Relaxed structures from a DFT study of these cases:
- a regular C-C bond near the interface of SiO2 on the polar faces of 4H-SiC (model 4)
- a regular C-C bond with added H near the interface of SiO2 on the polar faces of 4H-SiC (model 4)

They can include metastable forms and reference structures, such as a clean host or a free molecule. Learned potentials proposed many of the starting structures, and made any amorphous part.

A periodic cell (C92H9O62Si118, charge +1), relaxed in r2SCAN:
281
Lattice="11.0972 0 0 -0.4268 11.089 0 -0.2095 -0.4619 25.8273" pbc="T T T"
C 8.884 4.12 0.639
C 10.213 9.213 0.552
C 1.645 0.392 0.707
C 9.738 1.121 0.715
C 6.713 1.915 0.684
C 0.761 3.327 0.708
C 7.177 9.96 0.682
C 4.181 10.664 0.739
C 3.769 2.573 0.826
C 5.921 4.713 0.806
C 2.947 5.532 0.776
C -0.044 6.277 0.759
C 8.046 7.03 0.785
C 5.071 7.735 0.823
C 2.183 8.559 0.761
Si 6.316 0.15 1.25
Si 0.351 1.606 1.339
Si 8.451 2.37 1.291
Si 2.479 3.816 1.349
Si 10.593 4.567 1.335
Si 1.68 6.787 1.299
Si 9.77 7.519 1.303
Si 0.804 9.746 1.304
Si 8.92 10.457 1.252
Si 3.349 0.84 1.37
Si 7.628 5.302 1.365
Si 4.645 6.004 1.357
Si 6.771 8.236 1.377
Si 5.446 3.054 1.511
Si 3.843 8.97 1.509
C 6.352 0.127 3.194
C 0.365 1.598 3.232
C 8.473 2.348 3.209
C 10.604 4.557 3.233
C 1.664 6.79 3.218
C 9.766 7.524 3.215
C 0.797 9.725 3.212
C 8.914 10.46 3.18
C 3.357 0.846 3.264
C 5.479 3.058 3.348
C 2.492 3.812 3.253
C 7.626 5.293 3.26
C 4.658 6.016 3.262
C 6.778 8.255 3.264
C 3.812 8.986 3.346
Si 9.753 1.103 3.833
Si -0.052 6.291 3.84
Si 10.186 9.239 3.843
Si 7.206 9.984 3.84
Si 1.644 0.362 3.86
Si 6.782 1.831 3.879
Si 3.761 2.573 3.905
Si 0.784 3.324 3.862
Si 8.905 4.061 3.865
Si 5.927 4.797 3.904
Si 2.934 5.542 3.858
Si 8.064 7.023 3.867
Si 5.088 7.741 3.908
Si 2.078 8.499 3.876
Si 4.232 10.726 3.889
C 9.755 1.102 5.74
C -0.057 6.285 5.739
C 10.187 9.244 5.743
C 7.205 9.982 5.746
C 1.649 0.367 5.755
C 6.782 1.835 5.776
C 3.777 2.578 5.785
C 0.787 3.321 5.753
C 8.906 4.055 5.759
C 5.927 4.798 5.785
C 2.932 5.544 5.751
C 8.057 7.018 5.761
C 5.078 7.753 5.786
C 2.074 8.504 5.763
C 4.227 10.724 5.777
Si 8.06 0.607 6.396
Si 5.071 1.353 6.41
Si 2.067 2.096 6.39
Si 10.181 2.823 6.386
Si 7.206 3.562 6.402
Si 4.21 4.308 6.387
Si 1.219 5.049 6.367
Si 9.336 5.782 6.377
Si 6.351 6.521 6.404
Si 3.36 7.269 6.384
Si 0.366 8.009 6.378
Si 8.482 8.748 6.378
Si 5.505 9.485 6.397
Si 2.511 10.231 6.385
Si 10.612 10.967 6.378
C -0.05 -0.114 8.283
C 8.061 0.605 8.302
C 5.071 1.352 8.319
C 2.071 2.109 8.286
C 10.178 2.822 8.295
C 7.205 3.56 8.307
C 4.212 4.306 8.277
C 1.218 5.051 8.258
C 9.329 5.779 8.276
C 6.338 6.517 8.298
C 3.359 7.271 8.276
C 0.368 8.012 8.279
C 8.482 8.744 8.281
C 5.507 9.483 8.305
C 2.516 10.236 8.283
Si 1.664 0.386 8.894
Si 9.76 1.097 8.932
Si 6.786 1.835 8.93
Si 3.779 2.592 8.903
Si 0.781 3.34 8.902
Si 8.912 4.06 8.925
Si 5.913 4.786 8.909
Si 2.928 5.54 8.87
Si -0.06 6.275 8.879
Si 8.046 7.011 8.89
Si 5.062 7.758 8.914
Si 2.083 8.508 8.886
Si 10.188 9.253 8.894
Si 7.217 9.972 8.928
Si 4.224 10.706 8.926
C 2.923 5.537 10.74
C 1.682 0.406 10.784
C 9.762 1.092 10.85
C 6.794 1.826 10.838
C 3.775 2.596 10.808
C 0.768 3.354 10.799
C 8.908 4.065 10.839
C 5.901 4.769 10.811
C -0.06 6.281 10.759
C 8.037 7.005 10.767
C 5.06 7.753 10.818
C 2.084 8.514 10.771
C 10.2 9.262 10.782
C 7.226 9.966 10.838
C 4.235 10.695 10.843
Si 1.652 6.778 11.346
Si 9.757 7.521 11.334
Si 3.406 0.873 11.414
Si 0.381 1.623 11.415
Si 5.483 3.028 11.423
Si 2.472 3.837 11.402
Si 7.599 5.282 11.422
Si 4.613 6.015 11.396
Si 6.781 8.24 11.429
Si 0.821 9.772 11.376
Si 6.38 0.097 11.471
Si 8.5 2.341 11.481
Si 10.601 4.6 11.486
Si 3.768 8.964 11.471
Si 8.928 10.446 11.51
C 1.652 6.799 13.188
C 9.736 7.538 13.155
C 0.866 9.86 13.231
C 0.394 1.647 13.281
C 2.335 3.951 13.277
C 7.527 5.26 13.313
C 4.577 5.988 13.274
C 6.784 8.222 13.324
C 6.403 0.075 13.385
C 3.529 0.974 13.36
C 8.517 2.351 13.414
C 5.382 2.906 13.37
C 10.56 4.66 13.502
C 3.75 8.932 13.458
C 8.943 10.416 13.549
H 3.059 3.283 13.758
Si 8.097 7.002 13.835
Si 1.708 0.46 13.914
C 4.26 2.129 13.922
Si 5.798 4.749 13.941
Si 2.854 5.601 13.887
Si -0.025 6.52 13.947
Si 5.107 7.665 13.938
Si 9.83 1.094 14.013
Si 6.871 1.765 14.042
Si 0.726 3.372 13.981
Si 8.827 4.127 14.035
Si 1.887 8.473 13.958
Si 10.355 9.129 13.951
Si 4.289 10.632 14.001
Si 7.183 9.893 14.075
H 4.096 2.282 14.998
C 0.37 8.045 15.175
O 8.433 6.952 15.443
O 2.799 5.517 15.513
O 1.58 0.554 15.552
O 10.097 1.185 15.643
O 0.819 3.091 15.62
O 5.606 4.855 15.56
O 5.378 7.464 15.551
O 4.303 10.617 15.634
O 6.978 1.874 15.657
O 8.568 4.326 15.661
O 6.805 9.814 15.7
Si 0.484 1.594 16.208
H 0.344 8.103 16.257
Si 8.443 5.724 16.511
Si 5.586 6.179 16.538
Si 5.502 10.155 16.65
Si 2.878 5.504 17.13
Si 6.749 1.812 17.265
O 7.026 5.995 17.306
O 9.772 5.718 17.409
O 4.284 6.273 17.499
O 6.315 0.307 17.59
O 5.501 2.788 17.55
O 1.421 6.081 17.552
O 0.576 1.501 17.789
O 3.208 4.083 17.835
O 4.896 9.149 17.78
O 8.031 2.039 18.229
Si -0.046 6.203 18.257
Si 4.463 3.402 18.629
O -0.372 7.764 18.563
O 10.496 10.388 19.117
Si 0.242 0.877 19.245
Si 4.579 9.596 19.33
O 3.941 -0.275 19.435
O 3.724 2.278 19.474
O 5.406 4.289 19.627
O 0.017 5.239 19.574
Si -0.027 8.955 19.608
O 1.577 9.002 19.738
O 10.123 1.779 19.836
Si 8.506 1.978 19.802
O 5.951 9.984 20.026
O 1.591 0.914 20.136
Si 3.21 0.951 20.191
O 2.227 6.462 20.23
O 4.014 8.348 20.195
O 7.926 3.387 20.395
Si 2.509 8.015 20.623
O 7.942 0.764 20.727
Si 6.434 3.891 20.839
Si 1.064 5.452 20.775
O 8.261 9.285 20.935
O 10.576 8.487 21.078
Si 7.067 10.345 21.095
O 1.797 4.15 21.407
O 5.795 2.6 21.566
O 8.567 6.751 21.709
O 3.666 1.061 21.75
O 6.525 5.15 21.846
Si 9.154 8.257 21.794
O 0.382 6.177 22.05
O 2.128 8.214 22.2
Si 4.577 2.156 22.51
O 6.561 10.079 22.613
Si 7.479 6.105 22.732
O 3.785 3.502 22.939
Si 2.446 4.369 22.9
Si 1.387 7.024 23.037
O 2.617 5.952 23.292
O 6.63 7.378 23.364
O 9.191 8.555 23.4
Si 6.248 8.944 23.733
O 5.212 1.54 23.875
O 8.223 5.171 23.872
O 4.641 9.036 23.946
O 7.657 2.546 24.043
O 2.969 -0.342 24.14
O 0.992 1.435 24.105
O 10.124 3.264 24.087
O 1.48 3.93 24.092
O -0.022 10.061 24.071
O 0.335 7.469 24.186
Si 10.374 8.681 24.513
Si 8.651 3.734 24.568
Si 1.471 0.006 24.676
Si 0.473 2.849 24.689
Si 6.275 2.275 24.855
Si 3.467 9.628 24.872
O 7.044 9.453 25.055
O 5.742 3.834 25.215
O 2.458 8.329 25.2
H 9.536 0.669 25.442
H 2.774 5.08 25.512
H -0.257 5.799 25.491
H 7.797 6.568 25.521
H 3.625 2.123 25.56
H 4.803 7.279 25.558

A periodic cell (C92H9O62Si118, charge -1), relaxed in r2SCAN:
281
Lattice="11.0972 0 0 -0.4268 11.089 0 -0.2095 -0.4619 25.8273" pbc="T T T"
C 10.209 9.214 0.548
C 8.881 4.121 0.636
C 1.643 0.393 0.705
C 9.734 1.122 0.713
C 6.708 1.915 0.678
C 0.758 3.329 0.706
C 7.174 9.96 0.684
C 4.178 10.665 0.736
C 3.765 2.574 0.823
C 5.918 4.714 0.804
C 2.944 5.533 0.773
C -0.046 6.279 0.755
C 8.043 7.031 0.783
C 5.069 7.736 0.821
C 2.181 8.56 0.759
Si 6.313 0.15 1.254
Si 0.348 1.607 1.342
Si 8.447 2.371 1.294
Si 10.59 4.569 1.339
Si 1.677 6.787 1.303
Si 9.766 7.52 1.306
Si 0.802 9.747 1.307
Si 8.917 10.458 1.258
Si 3.346 0.841 1.374
Si 2.476 3.817 1.354
Si 7.624 5.304 1.369
Si 4.642 6.005 1.361
Si 6.768 8.236 1.383
Si 5.442 3.055 1.513
Si 3.84 8.971 1.512
C 6.349 0.129 3.191
C 0.362 1.599 3.228
C 8.468 2.349 3.205
C 10.6 4.558 3.23
C 1.661 6.791 3.215
C 9.762 7.525 3.212
C 0.794 9.726 3.209
C 8.911 10.462 3.178
C 3.354 0.847 3.261
C 5.476 3.06 3.344
C 2.489 3.813 3.25
C 7.622 5.295 3.256
C 4.654 6.018 3.26
C 6.775 8.256 3.263
C 3.809 8.987 3.343
Si 9.749 1.104 3.84
Si -0.055 6.292 3.846
Si 10.183 9.24 3.85
Si 7.202 9.986 3.848
Si 1.641 0.364 3.867
Si 6.778 1.833 3.887
Si 3.758 2.574 3.912
Si 0.781 3.325 3.87
Si 8.901 4.063 3.872
Si 5.923 4.799 3.912
Si 2.93 5.542 3.866
Si 8.06 7.025 3.874
Si 5.085 7.743 3.915
Si 2.074 8.5 3.882
Si 4.228 10.728 3.897
C 9.75 1.103 5.736
C 0.783 3.322 5.75
C 2.928 5.544 5.748
C -0.061 6.286 5.734
C 10.183 9.245 5.739
C 7.201 9.985 5.743
C 1.645 0.368 5.751
C 6.778 1.837 5.772
C 3.774 2.579 5.78
C 8.901 4.057 5.754
C 5.923 4.799 5.782
C 8.053 7.02 5.758
C 5.075 7.754 5.782
C 2.07 8.506 5.758
C 4.223 10.726 5.774
Si 8.055 0.61 6.407
Si 5.068 1.355 6.423
Si 2.066 2.098 6.402
Si 10.176 2.825 6.394
Si 7.202 3.563 6.414
Si 4.207 4.308 6.399
Si 1.216 5.05 6.376
Si 9.332 5.783 6.386
Si 6.346 6.521 6.414
Si 3.356 7.27 6.391
Si 0.362 8.01 6.386
Si 8.477 8.75 6.386
Si 5.5 9.488 6.408
Si 2.507 10.233 6.395
Si 10.608 10.97 6.387
C -0.055 -0.112 8.278
C 8.054 0.609 8.3
C 5.068 1.353 8.314
C 2.07 2.109 8.282
C 10.172 2.823 8.286
C 7.201 3.562 8.306
C 4.209 4.304 8.274
C 1.215 5.05 8.253
C 9.326 5.781 8.273
C 6.334 6.518 8.294
C 3.355 7.274 8.268
C 0.363 8.012 8.275
C 8.476 8.747 8.277
C 5.501 9.487 8.302
C 2.512 10.238 8.28
Si 1.662 0.39 8.91
Si 9.755 1.1 8.942
Si 3.779 2.59 8.934
Si 0.778 3.336 8.914
Si 8.909 4.061 8.939
Si 5.907 4.785 8.927
Si 2.927 5.539 8.883
Si -0.061 6.273 8.892
Si 8.041 7.013 8.898
Si 5.057 7.761 8.923
Si 2.08 8.51 8.896
Si 10.184 9.256 8.902
Si 7.21 9.977 8.939
Si 4.217 10.713 8.948
Si 6.777 1.84 8.953
C 2.926 5.539 10.727
C 1.678 0.407 10.779
C 9.754 1.093 10.843
C 6.782 1.836 10.844
C 3.772 2.597 10.811
C 0.76 3.343 10.78
C 8.908 4.069 10.836
C 5.897 4.772 10.808
C -0.061 6.278 10.759
C 8.033 7.009 10.762
C 5.056 7.757 10.81
C 2.078 8.515 10.764
C 10.193 9.264 10.776
C 7.218 9.972 10.835
C 4.223 10.704 10.845
Si 9.756 7.521 11.336
Si 0.378 1.627 11.418
Si 7.593 5.282 11.428
Si 4.606 6.015 11.399
Si 1.656 6.772 11.357
Si 6.773 8.246 11.431
Si 0.819 9.777 11.378
Si 6.366 0.107 11.486
Si 3.392 0.891 11.472
Si 8.494 2.346 11.491
Si 5.462 3.039 11.484
Si 2.458 3.842 11.457
Si 10.614 4.591 11.508
Si 3.761 8.968 11.479
Si 8.921 10.451 11.516
C 2.273 4 13.21
C 1.648 6.83 13.185
C 9.727 7.546 13.151
C 0.85 9.868 13.222
C 0.381 1.652 13.274
C 7.518 5.274 13.309
C 4.568 6.001 13.265
C 6.774 8.231 13.321
C 6.389 0.086 13.389
C 3.51 0.905 13.389
C 8.528 2.353 13.408
C 5.454 2.923 13.405
C 3.75 8.92 13.44
C 10.537 4.663 13.507
C 8.934 10.426 13.539
Si 2.833 5.547 13.838
Si 8.087 7.008 13.822
Si 1.722 0.483 13.887
Si 0.778 3.391 13.941
Si 5.77 4.733 13.911
Si -0.023 6.521 13.931
Si 5.083 7.665 13.919
Si 1.883 8.487 13.943
Si 10.351 9.139 13.94
Si 9.829 1.115 13.995
Si 6.846 1.818 14.004
Si 8.819 4.132 14.025
Si 4.238 10.641 13.967
C 4.217 2.162 14.096
Si 7.168 9.914 14.062
H 3.444 2.905 14.266
H 4.545 1.832 15.088
C 0.362 8.057 15.169
O 8.42 6.968 15.438
O 1.56 0.553 15.538
O 5.604 4.878 15.545
O 2.78 5.544 15.49
O 5.361 7.491 15.545
O 10.082 1.192 15.636
O 7.022 1.863 15.643
O 0.805 3.109 15.604
O 4.282 10.534 15.615
O 8.554 4.335 15.663
O 6.823 9.822 15.703
Si 0.479 1.611 16.164
H 0.332 8.115 16.25
Si 8.423 5.735 16.492
Si 5.576 6.196 16.509
Si 5.494 10.139 16.614
Si 2.878 5.503 17.086
Si 6.755 1.797 17.225
O 7.012 6.016 17.301
O 9.747 5.737 17.416
O 4.278 6.273 17.488
O 6.261 0.31 17.565
O 5.545 2.813 17.556
O 1.424 6.075 17.56
O 0.566 1.515 17.762
O 3.211 4.087 17.82
O 4.923 9.14 17.789
O 8.028 1.984 18.227
Si -0.05 6.206 18.23
Si 4.475 3.418 18.595
O -0.366 7.769 18.568
O 10.501 10.4 19.116
Si 0.246 0.895 19.208
Si 4.585 9.613 19.311
O 3.93 -0.271 19.419
O 3.751 2.291 19.461
O 5.396 4.305 19.627
O 0.012 5.258 19.568
Si -0.024 8.966 19.597
O 1.578 9.013 19.745
O 10.129 1.784 19.831
Si 8.509 1.967 19.785
O 5.933 10.031 20.044
O 1.594 0.938 20.11
Si 3.213 0.968 20.161
O 2.239 6.474 20.24
O 4.022 8.373 20.204
O 7.923 3.381 20.373
Si 2.518 8.029 20.619
O 7.97 0.77 20.756
Si 6.434 3.895 20.815
Si 1.063 5.467 20.758
O 8.238 9.27 20.932
O 10.572 8.51 21.075
Si 7.066 10.357 21.1
O 1.787 4.162 21.399
O 5.8 2.612 21.567
O 3.663 1.074 21.73
O 8.581 6.75 21.714
O 6.538 5.151 21.834
Si 9.154 8.264 21.787
O 0.382 6.19 22.04
O 2.134 8.224 22.201
Si 4.573 2.165 22.494
O 6.568 10.084 22.623
Si 7.484 6.104 22.725
O 3.777 3.509 22.928
Si 2.436 4.375 22.889
Si 1.386 7.033 23.028
O 2.61 5.956 23.291
O 6.632 7.377 23.355
O 9.189 8.566 23.395
Si 6.25 8.943 23.733
O 5.203 1.55 23.865
O 8.224 5.169 23.869
O 4.641 9.036 23.945
O 7.651 2.546 24.042
O 2.968 -0.343 24.137
O 0.995 1.437 24.104
O 10.119 3.258 24.086
O 1.471 3.932 24.082
O -0.023 10.067 24.07
O 0.331 7.475 24.178
Si 10.371 8.686 24.512
Si 8.647 3.732 24.57
Si 1.472 0.008 24.678
Si 0.471 2.85 24.689
Si 6.266 2.276 24.852
Si 3.466 9.628 24.873
O 7.044 9.444 25.057
O 5.737 3.837 25.21
O 2.455 8.33 25.195
H 9.532 0.669 25.44
H 2.771 5.08 25.51
H -0.26 5.8 25.488
H 7.792 6.571 25.519
H 3.621 2.124 25.557
H 4.802 7.279 25.556

A periodic cell (C92H9O62Si118, net moment 1 μB), relaxed in r2SCAN:
281
Lattice="11.0972 0 0 -0.4268 11.089 0 -0.2095 -0.4619 25.8273" pbc="T T T"
C 8.886 4.12 0.639
C 10.215 9.213 0.551
C 1.648 0.392 0.707
C 9.74 1.122 0.715
C 6.714 1.915 0.683
C 0.763 3.328 0.708
C 7.179 9.96 0.683
C 4.183 10.665 0.738
C 3.771 2.573 0.826
C 5.923 4.714 0.806
C 2.949 5.533 0.775
C -0.041 6.278 0.758
C 8.048 7.03 0.785
C 5.074 7.735 0.823
C 2.186 8.56 0.761
Si 6.318 0.15 1.253
Si 0.353 1.607 1.341
Si 8.452 2.371 1.293
Si 10.595 4.568 1.338
Si 1.683 6.787 1.302
Si 9.772 7.52 1.305
Si 0.807 9.746 1.306
Si 8.922 10.458 1.255
Si 3.351 0.841 1.373
Si 2.481 3.816 1.353
Si 7.63 5.303 1.368
Si 4.647 6.005 1.359
Si 6.774 8.236 1.381
Si 5.448 3.055 1.513
Si 3.845 8.971 1.511
C 6.354 0.128 3.194
C 0.367 1.599 3.231
C 8.474 2.349 3.209
C 10.606 4.558 3.233
C 1.666 6.791 3.217
C 9.768 7.525 3.214
C 0.799 9.726 3.211
C 8.916 10.461 3.179
C 3.359 0.847 3.264
C 5.481 3.059 3.347
C 2.494 3.813 3.253
C 7.627 5.294 3.259
C 4.66 6.017 3.262
C 6.78 8.256 3.264
C 3.815 8.987 3.346
Si 9.754 1.104 3.837
Si -0.05 6.292 3.843
Si 10.188 9.24 3.846
Si 7.207 9.985 3.845
Si 1.646 0.363 3.864
Si 6.783 1.832 3.884
Si 3.763 2.574 3.91
Si 0.786 3.325 3.867
Si 8.906 4.062 3.869
Si 5.928 4.798 3.909
Si 2.936 5.542 3.863
Si 8.065 7.024 3.87
Si 5.09 7.742 3.912
Si 2.08 8.5 3.88
Si 4.234 10.727 3.894
C 9.756 1.103 5.738
C -0.055 6.286 5.737
C 10.188 9.245 5.741
C 7.206 9.984 5.745
C 1.651 0.368 5.754
C 6.783 1.836 5.775
C 3.779 2.579 5.785
C 0.789 3.321 5.753
C 8.907 4.056 5.757
C 5.928 4.799 5.785
C 2.934 5.544 5.751
C 8.059 7.02 5.76
C 5.08 7.754 5.785
C 2.076 8.505 5.761
C 4.229 10.726 5.777
Si 8.06 0.609 6.402
Si 5.072 1.355 6.419
Si 2.07 2.097 6.398
Si 10.182 2.824 6.391
Si 7.207 3.563 6.409
Si 4.212 4.308 6.394
Si 1.221 5.05 6.371
Si 9.337 5.783 6.381
Si 6.352 6.522 6.409
Si 3.362 7.27 6.388
Si 0.368 8.011 6.382
Si 8.483 8.749 6.382
Si 5.506 9.487 6.404
Si 2.513 10.232 6.391
Si 10.613 10.969 6.382
C -0.05 -0.112 8.28
C 8.06 0.607 8.302
C 5.072 1.353 8.32
C 2.074 2.11 8.288
C 10.179 2.823 8.293
C 7.206 3.561 8.307
C 4.213 4.305 8.278
C 1.22 5.051 8.255
C 9.33 5.78 8.274
C 6.339 6.518 8.296
C 3.361 7.273 8.273
C 0.369 8.013 8.276
C 8.482 8.746 8.278
C 5.507 9.486 8.304
C 2.517 10.237 8.282
Si 1.665 0.387 8.902
Si 9.761 1.098 8.938
Si 6.785 1.838 8.945
Si 3.783 2.591 8.925
Si 0.782 3.34 8.908
Si 8.913 4.061 8.931
Si 5.915 4.787 8.918
Si 2.93 5.54 8.875
Si -0.058 6.276 8.883
Si 8.046 7.013 8.894
Si 5.064 7.76 8.919
Si 2.085 8.51 8.891
Si 10.189 9.255 8.897
Si 7.217 9.975 8.935
Si 4.223 10.71 8.94
C 2.926 5.539 10.735
C 1.682 0.406 10.78
C 9.762 1.093 10.846
C 6.791 1.832 10.841
C 3.776 2.597 10.821
C 0.767 3.353 10.793
C 8.91 4.066 10.837
C 5.903 4.772 10.808
C -0.059 6.281 10.756
C 8.038 7.007 10.764
C 5.061 7.755 10.814
C 2.085 8.515 10.767
C 10.199 9.263 10.778
C 7.225 9.97 10.836
C 4.231 10.699 10.845
Si 1.655 6.779 11.346
Si 9.759 7.522 11.334
Si 0.381 1.623 11.419
Si 2.47 3.839 11.411
Si 7.599 5.283 11.425
Si 4.616 6.016 11.4
Si 6.781 8.243 11.431
Si 0.822 9.774 11.376
Si 6.375 0.102 11.484
Si 3.399 0.876 11.454
Si 8.5 2.341 11.491
Si 5.483 3.037 11.465
Si 10.603 4.598 11.49
Si 3.77 8.966 11.481
Si 8.927 10.447 11.514
C 1.654 6.799 13.183
C 9.738 7.539 13.151
C 0.864 9.857 13.224
C 0.392 1.646 13.279
C 2.339 3.949 13.266
C 7.532 5.264 13.309
C 4.58 5.993 13.272
C 6.785 8.224 13.323
C 6.401 0.079 13.386
C 3.522 0.922 13.379
C 8.532 2.346 13.414
C 5.441 2.915 13.392
C 10.563 4.66 13.498
C 3.758 8.919 13.453
C 8.944 10.418 13.544
H 3.088 3.25 13.693
Si 8.097 7.003 13.828
Si 1.728 0.468 13.897
Si 5.79 4.731 13.922
Si 2.858 5.588 13.871
Si -0.021 6.519 13.939
Si 5.101 7.665 13.929
Si 1.897 8.475 13.945
Si 10.359 9.132 13.944
Si 9.832 1.102 14.005
Si 6.847 1.801 14.019
C 4.272 2.116 13.993
Si 0.741 3.371 13.969
Si 8.83 4.121 14.026
Si 4.258 10.647 13.983
Si 7.176 9.906 14.069
H 4.133 2.243 15.066
C 0.375 8.045 15.168
O 8.436 6.958 15.439
O 1.575 0.546 15.542
O 5.613 4.862 15.549
O 2.795 5.522 15.505
O 5.378 7.473 15.548
O 10.095 1.183 15.641
O 7.008 1.868 15.649
O 0.818 3.093 15.613
O 4.292 10.57 15.625
O 8.578 4.329 15.658
O 6.817 9.816 15.702
Si 0.487 1.591 16.187
H 0.351 8.104 16.25
Si 8.444 5.727 16.499
Si 5.592 6.182 16.521
Si 5.498 10.148 16.629
Si 2.887 5.502 17.114
Si 6.754 1.803 17.24
O 7.03 5.999 17.301
O 9.771 5.726 17.41
O 4.292 6.268 17.493
O 6.287 0.308 17.578
O 5.528 2.802 17.554
O 1.432 6.081 17.557
O 0.58 1.501 17.776
O 3.212 4.083 17.834
O 4.914 9.143 17.784
O 8.031 2.01 18.227
Si -0.04 6.204 18.244
Si 4.475 3.407 18.615
O -0.364 7.766 18.566
O 10.503 10.392 19.119
Si 0.249 0.884 19.228
Si 4.588 9.604 19.319
O 3.939 -0.276 19.43
O 3.743 2.282 19.47
O 5.404 4.296 19.631
O 0.023 5.247 19.57
Si -0.02 8.959 19.605
O 1.583 9.005 19.743
O 10.13 1.781 19.831
Si 8.51 1.971 19.791
O 5.947 10.007 20.036
O 1.597 0.925 20.125
Si 3.216 0.957 20.178
O 2.24 6.467 20.236
O 4.024 8.359 20.2
O 7.929 3.383 20.384
Si 2.521 8.021 20.622
O 7.962 0.766 20.742
Si 6.439 3.891 20.829
Si 1.071 5.458 20.767
O 8.254 9.276 20.935
O 10.579 8.497 21.078
Si 7.071 10.351 21.098
O 1.798 4.154 21.404
O 5.803 2.604 21.569
O 3.668 1.066 21.743
O 8.578 6.75 21.713
O 6.537 5.148 21.842
Si 9.159 8.259 21.791
O 0.387 6.182 22.045
O 2.137 8.217 22.201
Si 4.58 2.159 22.503
O 6.569 10.081 22.619
Si 7.486 6.104 22.729
O 3.786 3.505 22.935
Si 2.446 4.371 22.895
Si 1.392 7.027 23.033
O 2.618 5.953 23.293
O 6.635 7.377 23.36
O 9.194 8.559 23.399
Si 6.253 8.943 23.734
O 5.212 1.544 23.872
O 8.228 5.17 23.872
O 4.645 9.035 23.947
O 7.658 2.546 24.044
O 2.973 -0.342 24.14
O 0.996 1.435 24.106
O 10.126 3.262 24.088
O 1.481 3.93 24.088
O -0.018 10.063 24.072
O 0.338 7.471 24.182
Si 10.377 8.682 24.513
Si 8.653 3.733 24.57
Si 1.475 0.007 24.678
Si 0.476 2.849 24.69
Si 6.274 2.276 24.855
Si 3.471 9.628 24.873
O 7.048 9.449 25.056
O 5.743 3.836 25.213
O 2.46 8.33 25.199
H 9.538 0.67 25.442
H 2.776 5.08 25.512
H -0.254 5.799 25.491
H 7.798 6.57 25.521
H 3.627 2.123 25.559
H 4.807 7.28 25.558
